Relaxed structures: Zn0.75Mg0.25S0.625Se0.375/Zn0.875Mg0.125Se on GaAs(001)

Each layer is strained to the substrate's lattice, and an alloy is one quasirandom cell.

Bulk Zn0.75Mg0.25S0.625Se0.375, strained in its (001) plane (4 Mg, 10 S, 6 Se and 12 Zn atoms), relaxed in r2SCAN+rVV10:
32
Lattice="7.9917 0 0 0 7.9917 0 0 0 10.8019" pbc="T T T"
Zn 0.028 0.038 0.733
Zn 0.024 3.956 0.763
Zn 3.976 4.017 0.802
Zn 3.972 7.969 0.784
S 6.019 4.032 2.001
S 6.021 7.947 1.995
S 1.974 0.013 2.063
S 1.975 3.988 2.06
Mg 5.999 1.999 3.349
Zn 1.92 5.988 3.299
Zn 6.086 5.983 3.283
Zn 1.965 2.015 3.36
S 3.929 2.036 4.628
Se 3.998 5.967 4.581
S 0.051 2.02 4.725
S 0.013 5.976 4.668
Zn 0.025 7.974 5.94
Mg 3.942 0.055 5.992
Zn 0.028 4.019 6.027
Mg 3.969 3.952 6.114
S 6.08 4.027 7.373
Se 6.053 7.953 7.383
Se 1.912 0.017 7.481
S 1.91 3.979 7.456
Zn 6.027 5.922 8.743
Zn 1.911 2.073 8.848
Mg 6.108 2.057 8.809
Zn 1.969 5.919 8.769
Se 3.996 5.976 10.143
Se 3.956 2.012 10.205
Se 0.002 5.975 10.19
S 0.061 2.014 10.264

A superlattice of the two layers (8 Mg, 17 S, 31 Se and 40 Zn atoms), relaxed in r2SCAN:
96
Lattice="7.9917 0 0 0 7.9917 0 0 0 33.3805" pbc="T T T"
Zn 0.012 3.999 0.667
Zn 3.985 4.018 0.708
Zn 0.015 7.991 0.713
Zn 3.984 7.969 0.738
S 6.018 4.042 1.935
S 1.981 0.012 2.019
S 1.974 3.984 1.972
S 6.014 7.938 1.98
Zn 1.971 2.019 3.314
Mg 6.018 2.01 3.304
Zn 1.921 5.975 3.253
Zn 6.076 5.972 3.265
S 3.941 2.037 4.589
S 0.015 5.972 4.637
Se 3.988 5.956 4.561
S 0.059 2.021 4.691
Zn 0.029 7.974 5.923
Mg 3.961 0.053 5.962
Zn 0.027 4.015 6.006
Mg 3.969 3.944 6.095
S 1.911 3.977 7.438
S 6.076 4.018 7.358
Se 6.057 7.961 7.377
Se 1.925 0.016 7.461
Zn 6.026 5.917 8.731
Zn 1.907 2.073 8.84
Mg 6.103 2.065 8.825
Zn 1.966 5.917 8.764
Se 3.995 5.964 10.141
Se 3.949 2.02 10.209
Se -0.001 5.963 10.197
S 0.061 2.026 10.274
Zn 0.027 0.038 11.537
Zn 0.025 3.957 11.611
Zn 3.972 4.017 11.632
Zn 3.97 7.966 11.576
S 6.017 7.955 12.789
S 1.974 0.005 12.865
S 1.985 3.988 12.928
S 6.007 4.031 12.859
Zn 6.079 6.018 14.115
Zn 1.983 1.975 14.203
Mg 5.999 1.97 14.188
Zn 1.915 6.015 14.159
Se 4.007 6.056 15.45
S 3.939 1.929 15.501
S 7.983 6.001 15.513
S 0.05 1.994 15.551
Zn 0.012 3.998 16.828
Zn 0.009 7.99 16.83
Zn 3.978 0.037 16.881
Mg 3.986 3.943 16.858
Se 6.003 0.009 18.275
Se 1.937 4.01 18.331
Se 6.056 3.995 18.318
Se 1.98 7.988 18.29
Zn 1.974 1.993 19.712
Zn 6.017 1.99 19.727
Zn 1.982 6.009 19.739
Zn 6.009 6.008 19.726
Se 3.984 2 21.117
Se 3.996 5.997 21.147
Se 0.011 1.995 21.152
Se 7.99 6.002 21.17
Zn 0.015 0.016 22.573
Zn 3.976 0.019 22.563
Zn 0.016 3.985 22.576
Zn 3.976 3.981 22.567
Se 1.99 0.002 24.012
Se 5.996 0.047 23.951
Se 5.991 3.944 23.966
Se 1.996 4.003 24.029
Zn 6.008 1.983 25.433
Mg 6.004 6.002 25.45
Zn 1.984 1.99 25.452
Zn 1.978 6.012 25.465
Se 4.001 1.953 26.846
Se 7.988 2.001 26.903
Se 3.944 6.047 26.909
Se 0.047 5.991 26.971
Zn 0.015 0.021 28.368
Zn 3.983 0.022 28.354
Zn 0.019 3.976 28.38
Mg 3.992 3.985 28.368
Se 2.004 0.022 29.801
Se 5.99 0.008 29.783
Se 6.049 3.994 29.85
Se 1.956 3.979 29.865
Zn 1.988 6.014 31.228
Zn 6.01 6.016 31.243
Zn 2.006 1.981 31.275
Zn 5.994 1.981 31.253
Se 3.989 6.004 32.649
Se 4.005 1.989 32.694
Se 7.99 1.979 32.669
Se 0.013 6.015 32.656
